Relaxed structures from a DFT study of interstitial C at the Σ11 (113)[1-10] symmetric tilt grain boundary in fluorite NiSi2

They can include metastable forms and reference structures, such as a clean host or a free molecule. Learned potentials proposed many of the starting structures, and made any amorphous part.

A periodic cell (1 C, 42 Ni and 84 Si atoms), relaxed in r2SCAN with the first 21 atoms held:
127
Lattice="5.7128 -6.3158 0 5.7128 6.3158 0 0 0 23.3645" pbc="T T T"
Si 3.197 -3.366 0
Si 7.006 -3.366 0
Si 5.135 -1.866 0
Si 8.944 -1.866 0
Ni 1.745 0.496 0
Ni 5.553 0.496 0
Ni 9.362 0.496 0
Si 5.102 2.95 0
Si 7.039 4.45 0
Si 3.672 -0.09 1.33
Si 7.48 -0.09 1.33
Si 11.289 -0.09 1.33
Ni 3.865 -2.356 1.942
Ni 7.674 -2.356 1.942
Ni 5.769 3.96 1.942
Ni 3.865 -2.356 21.422
Ni 7.674 -2.356 21.422
Ni 5.769 3.96 21.422
Si 3.672 -0.09 22.034
Si 7.48 -0.09 22.034
Si 11.289 -0.09 22.034
Si 1.88 1.624 2.086
Si 5.679 1.623 2.087
Si 9.494 1.623 2.089
Si 5.75 -2.878 3.062
Si 3.842 3.432 3.056
Si 7.65 3.437 3.056
Ni 7.605 1.081 3.347
Ni 5.719 -5.234 3.35
Ni 3.803 1.084 3.359
Si 3.832 -1.187 3.859
Si 7.637 -1.19 3.862
Si 5.733 5.129 3.856
Si 9.528 0.52 4.545
Si 1.912 0.539 4.582
Si 5.717 0.531 4.574
Ni 1.935 -1.717 5.139
Ni 5.751 -1.718 5.148
Ni 9.551 -1.731 5.138
Si 5.745 -4.029 5.349
Si 7.627 2.286 5.338
Si 3.82 2.278 5.361
Si 3.844 -2.282 6.311
Si 7.655 -2.303 6.342
Si 5.749 4.026 6.305
Ni 9.547 1.708 6.496
Ni 1.926 1.72 6.578
Ni 5.733 1.712 6.562
Si 5.767 -0.551 7.12
Si 1.938 -0.533 7.101
Si 9.563 -0.549 7.1
Si 7.679 1.121 7.748
Si 5.722 -5.148 7.806
Si 3.831 1.203 7.837
Ni 3.855 -1.052 8.331
Ni 5.747 5.211 8.327
Ni 7.686 -1.133 8.357
Si 3.836 -3.419 8.552
Si 5.739 2.891 8.589
Si 7.644 -3.478 8.701
Si 1.955 -1.606 9.532
Si 5.763 -1.696 9.565
Si 9.615 -1.632 9.626
Ni 7.66 2.311 9.622
Ni 5.625 -3.991 9.731
Ni 3.899 2.335 9.858
Si 3.915 0.013 10.387
Si 7.8 0.044 10.369
Si 0.121 0.112 10.364
Si 5.878 1.534 10.862
Si 4.145 -4.415 11.649
Ni 5.868 -0.619 11.65
Si 7.88 3.511 11.645
Si 6.245 -3.017 11.685
Ni 9.662 -0.461 11.703
Ni 2.054 -0.435 11.683
Si 2.486 1.901 11.724
Si 4.485 3.524 11.819
C 6.197 2.849 12.105
Si 5.814 -6.179 13.018
Si 3.95 0.122 13.046
Si 7.67 0.099 13.032
Ni 5.52 -3.952 13.623
Ni 3.678 2.383 13.647
Ni 7.447 2.427 13.631
Si 5.72 -1.634 13.784
Si 9.491 -1.564 13.823
Si 1.959 -1.515 13.808
Si 3.682 -3.39 14.747
Si 7.494 -3.435 14.735
Si 5.599 2.919 14.772
Ni 5.71 5.249 15.039
Ni 7.597 -1.08 15.061
Ni 3.822 -1.037 15.058
Si 5.649 -5.115 15.55
Si 7.555 1.203 15.53
Si 3.762 1.218 15.571
Si 1.889 -0.511 16.271
Si 5.7 -0.515 16.279
Si 9.503 -0.52 16.267
Ni 1.841 1.733 16.826
Ni 5.669 1.743 16.833
Ni 9.453 1.736 16.814
Si 3.795 -2.268 17.043
Si 7.597 -2.281 17.048
Si 5.703 4.053 17.054
Si 5.655 -4.017 18.013
Si 3.758 2.305 18.011
Si 7.569 2.302 18.024
Ni 1.898 -1.704 18.232
Ni 5.7 -1.71 18.238
Ni 9.509 -1.703 18.231
Si 1.867 0.547 18.798
Si 5.681 0.544 18.796
Si 9.479 0.549 18.793
Si 3.794 -1.175 19.511
Si 7.601 -1.179 19.508
Si 5.698 5.139 19.508
Ni 5.668 -5.225 20.014
Ni 3.77 1.096 20.011
Ni 7.577 1.089 20.023
Si 5.735 -2.876 20.308
Si 3.833 3.445 20.306
Si 7.642 3.442 20.307
Si 1.849 1.627 21.273
Si 5.657 1.626 21.276
Si 9.467 1.627 21.278

A periodic cell (1 C, 42 Ni and 84 Si atoms), relaxed in r2SCAN with the first 21 atoms held:
127
Lattice="5.7128 -6.3158 0 5.7128 6.3158 0 0 0 23.3645" pbc="T T T"
Si 3.197 -3.366 0
Si 7.006 -3.366 0
Si 5.135 -1.866 0
Si 8.944 -1.866 0
Ni 1.745 0.496 0
Ni 5.553 0.496 0
Ni 9.362 0.496 0
Si 5.102 2.95 0
Si 7.039 4.45 0
Si 3.672 -0.09 1.33
Si 7.48 -0.09 1.33
Si 11.289 -0.09 1.33
Ni 3.865 -2.356 1.942
Ni 7.674 -2.356 1.942
Ni 5.769 3.96 1.942
Ni 3.865 -2.356 21.422
Ni 7.674 -2.356 21.422
Ni 5.769 3.96 21.422
Si 3.672 -0.09 22.034
Si 7.48 -0.09 22.034
Si 11.289 -0.09 22.034
Si 1.873 1.623 2.091
Si 5.68 1.623 2.09
Si 9.493 1.623 2.094
Si 5.748 -2.881 3.067
Si 3.841 3.432 3.058
Si 7.65 3.436 3.062
Ni 5.713 -5.233 3.368
Ni 3.799 1.078 3.352
Ni 7.606 1.08 3.354
Si 3.829 -1.193 3.867
Si 7.632 -1.192 3.867
Si 5.733 5.129 3.861
Si 1.914 0.533 4.592
Si 5.71 0.523 4.573
Si 9.521 0.531 4.573
Ni 9.548 -1.725 5.141
Ni 1.935 -1.723 5.15
Ni 5.744 -1.728 5.157
Si 5.734 -4.034 5.373
Si 3.818 2.279 5.352
Si 7.621 2.28 5.354
Si 3.837 -2.29 6.345
Si 7.656 -2.301 6.346
Si 5.742 4.016 6.306
Ni 9.527 1.717 6.547
Ni 1.942 1.718 6.581
Ni 5.714 1.697 6.551
Si 5.752 -0.562 7.131
Si 1.944 -0.54 7.118
Si 9.552 -0.538 7.102
Si 5.735 -5.149 7.806
Si 7.638 1.149 7.806
Si 3.839 1.185 7.867
Ni 5.75 5.214 8.317
Ni 3.84 -1.082 8.364
Ni 7.676 -1.12 8.359
Si 3.806 -3.454 8.64
Si 5.728 2.895 8.579
Si 7.679 -3.473 8.694
Si 1.939 -1.665 9.591
Si 5.772 -1.698 9.577
Si 9.604 -1.604 9.583
Ni 5.698 -4.001 9.727
Ni 7.543 2.311 9.726
Ni 3.942 2.343 9.878
Si 0.15 0.081 10.348
Si 3.96 0.016 10.396
Si 7.777 0.06 10.388
Si 5.906 1.603 11.14
Si 4.393 -4.43 11.655
Si 6.357 -3 11.691
Ni 5.886 -0.64 11.672
Ni 2.062 -0.512 11.662
Ni 9.676 -0.442 11.698
Si 2.499 1.842 11.676
Si 8.188 3.304 11.66
Si 4.357 3.595 11.781
C 5.641 2.598 12.682
Si 3.907 0.013 13.026
Si 0.14 0.107 13.019
Si 7.701 0.128 13.02
Ni 5.629 -3.971 13.632
Ni 3.777 2.318 13.595
Ni 7.459 2.431 13.608
Si 5.724 -1.654 13.793
Si 1.927 -1.585 13.763
Si 9.454 -1.539 13.835
Si 3.724 -3.439 14.708
Si 7.579 -3.447 14.72
Si 5.633 2.935 14.741
Ni 3.79 -1.087 15.048
Ni 5.684 5.223 15.031
Ni 7.586 -1.08 15.061
Si 5.667 -5.136 15.549
Si 7.559 1.205 15.525
Si 3.768 1.177 15.551
Si 1.878 -0.538 16.253
Si 5.687 -0.536 16.261
Si 9.494 -0.525 16.273
Ni 1.864 1.716 16.805
Ni 5.662 1.734 16.791
Ni 9.462 1.723 16.8
Si 3.795 -2.294 17.034
Si 7.602 -2.294 17.041
Si 5.699 4.044 17.062
Si 5.668 -4.024 17.993
Si 3.767 2.29 18.002
Si 7.569 2.291 17.999
Ni 1.898 -1.715 18.226
Ni 5.701 -1.718 18.224
Ni 9.507 -1.718 18.231
Si 1.879 0.537 18.786
Si 5.683 0.537 18.779
Si 9.485 0.539 18.785
Si 3.795 -1.185 19.503
Si 7.599 -1.185 19.505
Si 5.698 5.134 19.508
Ni 5.677 -5.227 19.998
Ni 3.778 1.088 20.005
Ni 7.579 1.088 20.005
Si 5.736 -2.879 20.3
Si 3.833 3.436 20.305
Si 7.64 3.438 20.302
Si 1.853 1.625 21.269
Si 5.661 1.625 21.273
Si 9.469 1.625 21.27

A periodic cell (1 C, 42 Ni and 84 Si atoms), relaxed in r2SCAN with the first 21 atoms held:
127
Lattice="5.7128 -6.3158 0 5.7128 6.3158 0 0 0 23.3645" pbc="T T T"
Si 3.197 -3.366 0
Si 7.006 -3.366 0
Si 5.135 -1.866 0
Si 8.944 -1.866 0
Ni 1.745 0.496 0
Ni 5.553 0.496 0
Ni 9.362 0.496 0
Si 5.102 2.95 0
Si 7.039 4.45 0
Si 3.672 -0.09 1.33
Si 7.48 -0.09 1.33
Si 11.289 -0.09 1.33
Ni 3.865 -2.356 1.942
Ni 7.674 -2.356 1.942
Ni 5.769 3.96 1.942
Ni 3.865 -2.356 21.422
Ni 7.674 -2.356 21.422
Ni 5.769 3.96 21.422
Si 3.672 -0.09 22.034
Si 7.48 -0.09 22.034
Si 11.289 -0.09 22.034
Si 1.878 1.628 2.084
Si 5.696 1.628 2.086
Si 9.504 1.629 2.081
Si 5.75 -2.87 3.052
Si 3.847 3.457 3.059
Si 7.659 3.452 3.061
Ni 3.81 1.097 3.342
Ni 7.639 1.096 3.347
Ni 5.713 -5.222 3.35
Si 7.654 -1.168 3.848
Si 3.841 -1.171 3.852
Si 5.749 5.144 3.854
Si 5.735 0.553 4.545
Si 1.918 0.557 4.563
Si 9.544 0.568 4.589
Ni 1.959 -1.69 5.139
Ni 5.754 -1.698 5.122
Ni 9.572 -1.684 5.144
Si 5.74 -4.006 5.343
Si 3.843 2.314 5.331
Si 7.676 2.316 5.342
Si 3.867 -2.258 6.336
Si 7.664 -2.241 6.292
Si 5.772 4.075 6.318
Ni 1.936 1.753 6.533
Ni 5.773 1.753 6.489
Ni 9.574 1.764 6.581
Si 1.982 -0.505 7.103
Si 5.776 -0.499 7.078
Si 9.587 -0.488 7.104
Si 3.889 1.185 7.72
Si 5.773 -5.065 7.84
Si 7.657 1.239 7.819
Ni 3.901 -1.068 8.338
Ni 7.675 -1.031 8.312
Ni 5.796 5.313 8.334
Si 7.666 -3.353 8.546
Si 5.765 2.942 8.554
Si 3.879 -3.41 8.69
Si 9.603 -1.564 9.539
Si 1.999 -1.593 9.579
Si 5.828 -1.548 9.613
Ni 3.841 2.392 9.579
Ni 7.583 2.42 9.742
Ni 5.868 -3.897 9.84
Si 7.765 0.178 10.329
Si 0.176 0.108 10.362
Si 4.013 0.131 10.351
Si 2.171 1.747 10.937
Ni 9.693 -0.331 11.581
Si 4.265 3.43 11.588
Si 4.436 -4.338 11.671
Ni 2.117 -0.47 11.682
Ni 5.886 -0.396 11.707
Si 6.248 1.979 11.668
Si 8.263 3.415 11.689
Si 6.404 -2.751 11.803
Ni 2.612 2.748 12.918
Si 0.099 0.089 13
Si 7.747 0.188 13.007
Si 3.955 0.105 13.058
Ni 5.713 -3.945 13.623
Si 9.405 -1.522 13.605
Ni 7.52 2.398 13.611
Si 1.882 -1.604 13.764
Si 5.645 -1.555 13.847
C 4.001 1.74 14.007
Si 5.54 2.728 14.616
Si 3.758 -3.468 14.732
Si 7.429 -3.349 14.91
Ni 5.561 5.104 14.941
Ni 3.725 -1.168 15.097
Ni 7.557 -1.032 15.066
Si 5.614 -5.211 15.523
Si 7.526 1.221 15.542
Si 3.707 1.045 15.708
Si 1.778 -0.614 16.212
Si 9.462 -0.561 16.257
Si 5.643 -0.535 16.288
Ni 1.801 1.678 16.814
Ni 5.628 1.714 16.834
Ni 9.457 1.681 16.816
Si 5.641 3.994 17
Si 3.771 -2.343 17.069
Si 7.577 -2.274 17.09
Si 5.633 -4.041 18.021
Si 3.73 2.273 18.023
Si 7.55 2.274 17.998
Ni 1.849 -1.732 18.211
Ni 5.678 -1.726 18.244
Ni 9.483 -1.743 18.232
Si 1.851 0.513 18.803
Si 5.67 0.529 18.807
Si 9.475 0.511 18.79
Si 3.762 -1.192 19.498
Si 7.582 -1.181 19.521
Si 5.674 5.112 19.496
Ni 5.659 -5.245 20.014
Ni 3.756 1.079 20.018
Ni 7.576 1.088 20.012
Si 5.733 -2.895 20.311
Si 3.829 3.426 20.315
Si 7.633 3.431 20.298
Si 1.839 1.621 21.275
Si 5.652 1.623 21.274
Si 9.46 1.621 21.277

A periodic cell (42 Ni and 84 Si atoms), relaxed in r2SCAN with the first 21 atoms held:
126
Lattice="5.7128 -6.3158 0 5.7128 6.3158 0 0 0 23.3645" pbc="T T T"
Si 3.197 -3.366 0
Si 7.006 -3.366 0
Si 5.135 -1.866 0
Si 8.944 -1.866 0
Ni 1.745 0.496 0
Ni 5.553 0.496 0
Ni 9.362 0.496 0
Si 5.102 2.95 0
Si 7.039 4.45 0
Si 3.672 -0.09 1.33
Si 7.48 -0.09 1.33
Si 11.289 -0.09 1.33
Ni 3.865 -2.356 1.942
Ni 7.674 -2.356 1.942
Ni 5.769 3.96 1.942
Ni 3.865 -2.356 21.422
Ni 7.674 -2.356 21.422
Ni 5.769 3.96 21.422
Si 3.672 -0.09 22.034
Si 7.48 -0.09 22.034
Si 11.289 -0.09 22.034
Si 1.856 1.623 2.089
Si 5.671 1.624 2.089
Si 9.48 1.624 2.088
Si 5.741 -2.881 3.054
Si 3.836 3.439 3.058
Si 7.646 3.439 3.06
Ni 3.781 1.085 3.35
Ni 7.599 1.085 3.35
Ni 5.685 -5.228 3.359
Si 3.804 -1.185 3.859
Si 7.615 -1.182 3.852
Si 5.709 5.134 3.857
Si 1.885 0.539 4.572
Si 5.697 0.531 4.558
Si 9.501 0.539 4.583
Ni 1.905 -1.711 5.137
Ni 5.712 -1.724 5.13
Ni 9.525 -1.713 5.139
Si 3.79 2.29 5.344
Si 7.603 2.294 5.348
Si 5.683 -4.03 5.358
Si 3.807 -2.297 6.321
Si 7.621 -2.266 6.297
Si 5.713 4.034 6.316
Ni 5.704 1.717 6.521
Ni 1.884 1.729 6.555
Ni 9.488 1.721 6.566
Si 1.905 -0.534 7.102
Si 5.715 -0.54 7.093
Si 9.508 -0.539 7.122
Si 5.679 -5.124 7.803
Si 3.824 1.16 7.769
Si 7.583 1.191 7.839
Ni 3.817 -1.119 8.317
Ni 7.615 -1.081 8.336
Ni 5.71 5.256 8.314
Si 7.583 -3.388 8.559
Si 5.668 2.913 8.588
Si 3.754 -3.461 8.664
Si 1.895 -1.649 9.55
Si 5.739 -1.619 9.589
Si 9.533 -1.623 9.662
Ni 3.77 2.375 9.676
Ni 5.697 -3.974 9.784
Ni 7.473 2.365 9.771
Si 3.928 0.041 10.313
Si 5.719 -6.298 10.351
Si 7.676 0.118 10.352
Si 1.968 1.663 10.748
Ni 1.969 -0.53 11.625
Si 4.268 -4.327 11.722
Ni 5.813 -0.52 11.702
Ni 9.569 -0.274 11.66
Si 8.079 3.403 11.704
Si 6.26 -2.889 11.768
Si 6.162 1.826 11.777
Si 4.014 2.918 11.96
Si 3.831 0.066 12.949
Ni 2.261 1.795 12.893
Si 5.798 -6.196 13.026
Si 7.708 0.146 13.03
Si 9.592 -1.591 13.623
Ni 5.641 -3.943 13.663
Ni 7.464 2.389 13.672
Si 1.902 -1.608 13.786
Si 5.722 -1.568 13.824
Si 3.733 -3.401 14.744
Si 7.574 -3.387 14.791
Si 5.556 2.881 14.759
Ni 7.7 -1.107 14.995
Ni 3.813 -1.005 15.009
Ni 5.693 5.234 15.02
Si 3.748 1.333 15.298
Si 5.672 -5.127 15.587
Si 7.599 1.178 15.562
Si 1.901 -0.517 16.251
Si 5.732 -0.525 16.251
Si 9.529 -0.5 16.267
Ni 1.897 1.741 16.807
Ni 9.494 1.766 16.83
Ni 5.714 1.705 16.853
Si 3.803 -2.235 17.025
Si 5.719 4.023 17.035
Si 7.625 -2.259 17.053
Si 5.7 -4.016 18.013
Si 3.8 2.283 18.015
Si 7.598 2.305 18.027
Ni 1.899 -1.697 18.226
Ni 5.715 -1.71 18.225
Ni 9.528 -1.7 18.224
Si 5.688 0.541 18.808
Si 1.896 0.553 18.784
Si 9.501 0.553 18.793
Si 3.804 -1.177 19.503
Si 7.613 -1.176 19.508
Si 5.709 5.138 19.504
Ni 5.69 -5.224 20.009
Ni 3.778 1.09 20.034
Ni 7.594 1.09 20.024
Si 5.742 -2.873 20.301
Si 3.838 3.44 20.295
Si 7.646 3.446 20.299
Si 1.856 1.625 21.278
Si 5.668 1.626 21.279
Si 9.481 1.625 21.277

A periodic cell (1 C, 42 Ni and 84 Si atoms), relaxed in r2SCAN with the first 21 atoms held:
127
Lattice="5.7128 -6.3158 0 5.7128 6.3158 0 0 0 23.3645" pbc="T T T"
Si 3.197 -3.366 0
Si 7.006 -3.366 0
Si 5.135 -1.866 0
Si 8.944 -1.866 0
Ni 1.745 0.496 0
Ni 5.553 0.496 0
Ni 9.362 0.496 0
Si 5.102 2.95 0
Si 7.039 4.45 0
Si 3.672 -0.09 1.33
Si 7.48 -0.09 1.33
Si 11.289 -0.09 1.33
Ni 3.865 -2.356 1.942
Ni 7.674 -2.356 1.942
Ni 5.769 3.96 1.942
Ni 3.865 -2.356 21.422
Ni 7.674 -2.356 21.422
Ni 5.769 3.96 21.422
Si 3.672 -0.09 22.034
Si 7.48 -0.09 22.034
Si 11.289 -0.09 22.034
Si 1.858 1.625 2.089
Si 5.665 1.625 2.088
Si 9.474 1.624 2.089
Si 3.839 3.436 3.048
Si 5.739 -2.876 3.061
Si 7.648 3.443 3.068
Ni 3.781 1.086 3.347
Ni 5.687 -5.229 3.351
Ni 7.584 1.089 3.351
Si 3.813 -1.185 3.862
Si 7.614 -1.182 3.858
Si 5.729 5.134 3.858
Si 1.888 0.535 4.567
Si 5.689 0.533 4.573
Si 9.498 0.548 4.569
Ni 5.713 -1.716 5.143
Ni 9.539 -1.71 5.109
Ni 1.928 -1.711 5.156
Si 3.788 2.299 5.343
Si 5.689 -4.025 5.352
Si 7.589 2.292 5.354
Si 7.632 -2.287 6.291
Si 5.72 4.02 6.305
Si 3.825 -2.264 6.368
Ni 1.89 1.719 6.535
Ni 5.679 1.717 6.538
Ni 9.488 1.742 6.547
Si 1.95 -0.534 7.129
Si 5.722 -0.531 7.118
Si 9.548 -0.525 7.07
Si 5.696 -5.162 7.772
Si 3.791 1.215 7.839
Si 7.586 1.195 7.818
Ni 7.658 -1.077 8.262
Ni 5.748 5.217 8.29
Ni 3.865 -1.058 8.416
Si 7.517 -3.417 8.589
Si 5.641 2.896 8.609
Si 3.747 -3.442 8.656
Si 9.563 -1.542 9.548
Si 5.819 -1.753 9.573
Si 1.919 -1.653 9.588
Ni 5.621 -4.074 9.707
Ni 3.683 2.48 9.709
Ni 7.484 2.345 9.76
Si 0.139 0.034 10.345
Si 7.79 0.104 10.304
Si 3.849 0.226 10.321
Si 4.337 -4.475 11.684
Si 6.362 -3.165 11.682
Ni 6.33 -0.979 11.682
Ni 2.059 -0.545 11.682
Ni 9.674 -0.458 11.683
C 5.122 0.495 11.678
Si 2.495 1.824 11.682
Si 6.118 2.08 11.681
Si 8.223 3.376 11.682
Si 4.294 3.549 11.681
Si 0.141 0.032 13.023
Si 3.853 0.217 13.039
Si 7.786 0.097 13.063
Ni 7.484 2.341 13.603
Ni 5.624 -4.076 13.659
Ni 3.689 2.473 13.653
Si 5.825 -1.756 13.791
Si 1.921 -1.657 13.775
Si 9.567 -1.546 13.816
Si 3.749 -3.446 14.709
Si 7.522 -3.424 14.776
Si 5.644 2.893 14.758
Ni 3.868 -1.064 14.945
Ni 7.663 -1.084 15.102
Ni 5.749 5.212 15.075
Si 3.795 1.209 15.525
Si 7.589 1.189 15.546
Si 5.698 -5.166 15.593
Si 1.952 -0.537 16.235
Si 5.723 -0.534 16.243
Si 9.55 -0.528 16.296
Ni 1.893 1.715 16.829
Ni 5.68 1.714 16.826
Ni 9.489 1.738 16.818
Si 3.828 -2.268 16.997
Si 7.636 -2.292 17.075
Si 5.721 4.017 17.061
Si 5.691 -4.027 18.011
Si 3.79 2.297 18.022
Si 7.59 2.29 18.01
Ni 1.931 -1.713 18.209
Ni 5.715 -1.717 18.22
Ni 9.54 -1.711 18.257
Si 1.889 0.533 18.797
Si 5.691 0.532 18.792
Si 9.499 0.546 18.796
Si 3.814 -1.186 19.503
Si 7.614 -1.181 19.506
Si 5.729 5.136 19.506
Ni 5.688 -5.228 20.014
Ni 3.783 1.085 20.018
Ni 7.585 1.089 20.014
Si 5.739 -2.876 20.301
Si 3.84 3.434 20.316
Si 7.648 3.441 20.297
Si 1.86 1.625 21.276
Si 5.666 1.625 21.276
Si 9.475 1.624 21.275

A periodic cell (1 C, 42 Ni and 84 Si atoms), relaxed in r2SCAN with the first 21 atoms held:
127
Lattice="5.7128 -6.3158 0 5.7128 6.3158 0 0 0 23.3645" pbc="T T T"
Si 3.197 -3.366 0
Si 7.006 -3.366 0
Si 5.135 -1.866 0
Si 8.944 -1.866 0
Ni 1.745 0.496 0
Ni 5.553 0.496 0
Ni 9.362 0.496 0
Si 5.102 2.95 0
Si 7.039 4.45 0
Si 3.672 -0.09 1.33
Si 7.48 -0.09 1.33
Si 11.289 -0.09 1.33
Ni 3.865 -2.356 1.942
Ni 7.674 -2.356 1.942
Ni 5.769 3.96 1.942
Ni 3.865 -2.356 21.422
Ni 7.674 -2.356 21.422
Ni 5.769 3.96 21.422
Si 3.672 -0.09 22.034
Si 7.48 -0.09 22.034
Si 11.289 -0.09 22.034
Si 1.859 1.621 2.088
Si 5.67 1.623 2.087
Si 9.476 1.621 2.091
Si 3.839 3.417 3.044
Si 5.739 -2.893 3.054
Si 7.646 3.415 3.053
Ni 3.784 1.07 3.34
Ni 7.587 1.068 3.346
Ni 5.688 -5.242 3.352
Si 3.807 -1.203 3.862
Si 7.616 -1.203 3.863
Si 5.722 5.118 3.857
Si 1.891 0.495 4.55
Si 5.691 0.506 4.56
Si 9.498 0.514 4.564
Ni 1.913 -1.757 5.13
Ni 5.707 -1.748 5.141
Ni 9.545 -1.742 5.115
Si 3.794 2.263 5.339
Si 5.686 -4.052 5.35
Si 7.587 2.252 5.355
Si 7.636 -2.352 6.263
Si 3.802 -2.317 6.337
Si 5.725 3.966 6.313
Ni 1.89 1.669 6.507
Ni 5.679 1.669 6.534
Ni 9.486 1.692 6.543
Si 1.923 -0.582 7.1
Si 5.72 -0.566 7.101
Si 9.563 -0.58 7.089
Si 5.707 -5.259 7.734
Si 7.577 1.114 7.837
Si 3.788 1.167 7.84
Ni 7.674 -1.155 8.215
Ni 5.768 5.132 8.315
Ni 3.804 -1.101 8.361
Si 3.719 -3.515 8.644
Si 7.568 -3.523 8.575
Si 5.681 2.821 8.619
Si 5.698 -1.953 9.257
Si 1.944 -1.695 9.626
Si 9.566 -1.6 9.592
Ni 5.613 -4.187 9.655
Ni 3.743 2.405 9.733
Ni 7.516 2.253 9.786
Si 0.113 -0.027 10.368
Si 3.936 0.131 10.386
Si 7.714 -0.032 10.527
C 6.494 -1.437 10.809
Si 6.478 -3.141 11.53
Si 4.401 -4.416 11.644
Ni 2.032 -0.543 11.717
Ni 9.651 -0.453 11.749
Si 2.577 1.782 11.674
Si 8.246 3.377 11.716
Si 4.366 3.475 11.705
Si 6.249 2.045 11.795
Ni 5.666 -0.132 11.955
Si 5.827 -6.161 13.031
Si 3.821 0.171 13.149
Si 7.706 0.231 13.128
Ni 5.698 -3.844 13.576
Ni 3.719 2.439 13.667
Ni 7.577 2.479 13.712
Si 9.523 -1.551 13.822
Si 1.932 -1.547 13.837
Si 5.718 -1.521 13.832
Si 3.815 -3.34 14.757
Si 7.57 -3.33 14.768
Si 5.662 2.965 14.773
Ni 3.796 -1.008 15.135
Ni 7.636 -1.007 15.104
Ni 5.707 5.318 15.062
Si 5.703 -5.039 15.524
Si 3.794 1.264 15.584
Si 7.614 1.263 15.588
Si 1.883 -0.471 16.301
Si 5.717 -0.472 16.286
Si 9.531 -0.467 16.299
Ni 1.877 1.785 16.834
Ni 5.696 1.786 16.849
Ni 9.521 1.784 16.838
Si 3.807 -2.236 17.085
Si 7.619 -2.228 17.074
Si 5.714 4.095 17.058
Si 5.697 -3.976 18.032
Si 3.787 2.334 18.032
Si 7.606 2.337 18.028
Ni 1.897 -1.675 18.259
Ni 5.716 -1.668 18.252
Ni 9.526 -1.676 18.253
Si 1.883 0.576 18.8
Si 5.694 0.579 18.805
Si 9.51 0.575 18.8
Si 3.804 -1.156 19.521
Si 7.615 -1.156 19.521
Si 5.707 5.16 19.524
Ni 5.689 -5.206 20.025
Ni 3.779 1.107 20.025
Ni 7.597 1.108 20.021
Si 5.743 -2.856 20.312
Si 3.839 3.457 20.313
Si 7.647 3.456 20.315
Si 1.86 1.632 21.284
Si 5.67 1.633 21.277
Si 9.479 1.632 21.282

A periodic cell (1 C, 42 Ni and 84 Si atoms), relaxed in r2SCAN with the first 21 atoms held:
127
Lattice="5.7128 -6.3158 0 5.7128 6.3158 0 0 0 23.3645" pbc="T T T"
Si 3.197 -3.366 0
Si 7.006 -3.366 0
Si 5.135 -1.866 0
Si 8.944 -1.866 0
Ni 1.745 0.496 0
Ni 5.553 0.496 0
Ni 9.362 0.496 0
Si 5.102 2.95 0
Si 7.039 4.45 0
Si 3.672 -0.09 1.33
Si 7.48 -0.09 1.33
Si 11.289 -0.09 1.33
Ni 3.865 -2.356 1.942
Ni 7.674 -2.356 1.942
Ni 5.769 3.96 1.942
Ni 3.865 -2.356 21.422
Ni 7.674 -2.356 21.422
Ni 5.769 3.96 21.422
Si 3.672 -0.09 22.034
Si 7.48 -0.09 22.034
Si 11.289 -0.09 22.034
Si 1.852 1.626 2.085
Si 5.661 1.627 2.086
Si 9.47 1.627 2.088
Si 5.738 -2.868 3.055
Si 3.836 3.45 3.066
Si 7.641 3.445 3.06
Ni 5.679 -5.223 3.346
Ni 3.769 1.096 3.347
Ni 7.581 1.093 3.348
Si 3.792 -1.174 3.854
Si 7.615 -1.172 3.856
Si 5.704 5.138 3.859
Si 1.871 0.544 4.565
Si 9.493 0.547 4.565
Si 5.678 0.565 4.569
Ni 1.892 -1.704 5.138
Ni 5.702 -1.688 5.123
Ni 9.529 -1.698 5.154
Si 5.675 -4.001 5.339
Si 3.763 2.305 5.346
Si 7.573 2.304 5.348
Si 3.799 -2.267 6.311
Si 7.603 -2.267 6.29
Si 5.71 4.07 6.37
Ni 1.85 1.728 6.532
Ni 9.487 1.744 6.521
Ni 5.662 1.766 6.547
Si 1.881 -0.524 7.111
Si 5.683 -0.496 7.081
Si 9.543 -0.503 7.125
Si 5.663 -5.089 7.826
Si 3.763 1.187 7.785
Si 7.579 1.198 7.776
Ni 3.787 -1.079 8.32
Ni 7.619 -1.037 8.272
Ni 5.731 5.27 8.417
Si 3.694 -3.436 8.597
Si 7.523 -3.337 8.554
Si 5.596 2.869 8.681
Si 5.741 -1.517 9.515
Si 1.931 -1.778 9.588
Si 9.493 -1.65 9.578
Ni 5.593 -3.801 9.694
Ni 3.592 2.31 9.734
Ni 7.494 2.278 9.729
Si 3.874 0.055 10.339
Si 0.495 0.297 10.289
Si 7.75 0.074 10.358
C 2.217 0.978 10.727
Si 4.472 -4.546 11.619
Si 6.145 -2.709 11.63
Ni 9.676 -0.536 11.68
Ni 5.787 -0.41 11.671
Si 6.246 1.891 11.704
Si 8.286 3.219 11.691
Si 4.375 3.397 11.659
Ni 2.171 -0.812 11.767
Si 2.24 2.271 12.04
Si 0.152 0.021 12.98
Si 7.744 0.064 13.004
Si 3.918 0.07 13.075
Ni 5.781 -4.003 13.539
Ni 7.577 2.293 13.649
Ni 3.766 2.352 13.662
Si 1.967 -1.714 13.834
Si 5.747 -1.605 13.786
Si 9.588 -1.61 13.777
Si 3.839 -3.485 14.703
Si 5.713 2.871 14.748
Si 7.612 -3.443 14.784
Ni 7.644 -1.117 15.035
Ni 5.747 5.224 15.045
Ni 3.87 -1.138 15.075
Si 5.738 -5.143 15.518
Si 3.834 1.148 15.563
Si 7.63 1.149 15.567
Si 1.939 -0.565 16.251
Si 9.547 -0.552 16.251
Si 5.754 -0.549 16.284
Ni 1.914 1.693 16.817
Ni 5.716 1.706 16.833
Ni 9.541 1.698 16.807
Si 5.737 4.014 17.044
Si 3.84 -2.323 17.054
Si 7.643 -2.307 17.053
Si 5.72 -4.044 18.009
Si 3.812 2.278 18.015
Si 7.63 2.279 18.001
Ni 1.928 -1.732 18.226
Ni 5.744 -1.737 18.24
Ni 9.542 -1.73 18.224
Si 1.904 0.519 18.795
Si 5.712 0.52 18.801
Si 9.525 0.523 18.788
Si 3.822 -1.194 19.5
Si 7.636 -1.188 19.508
Si 5.727 5.122 19.5
Ni 5.703 -5.239 20.013
Ni 3.798 1.077 20.014
Ni 7.613 1.082 20.007
Si 5.747 -2.892 20.311
Si 3.84 3.428 20.306
Si 7.649 3.429 20.306
Si 1.871 1.624 21.273
Si 5.682 1.625 21.271
Si 9.49 1.625 21.273
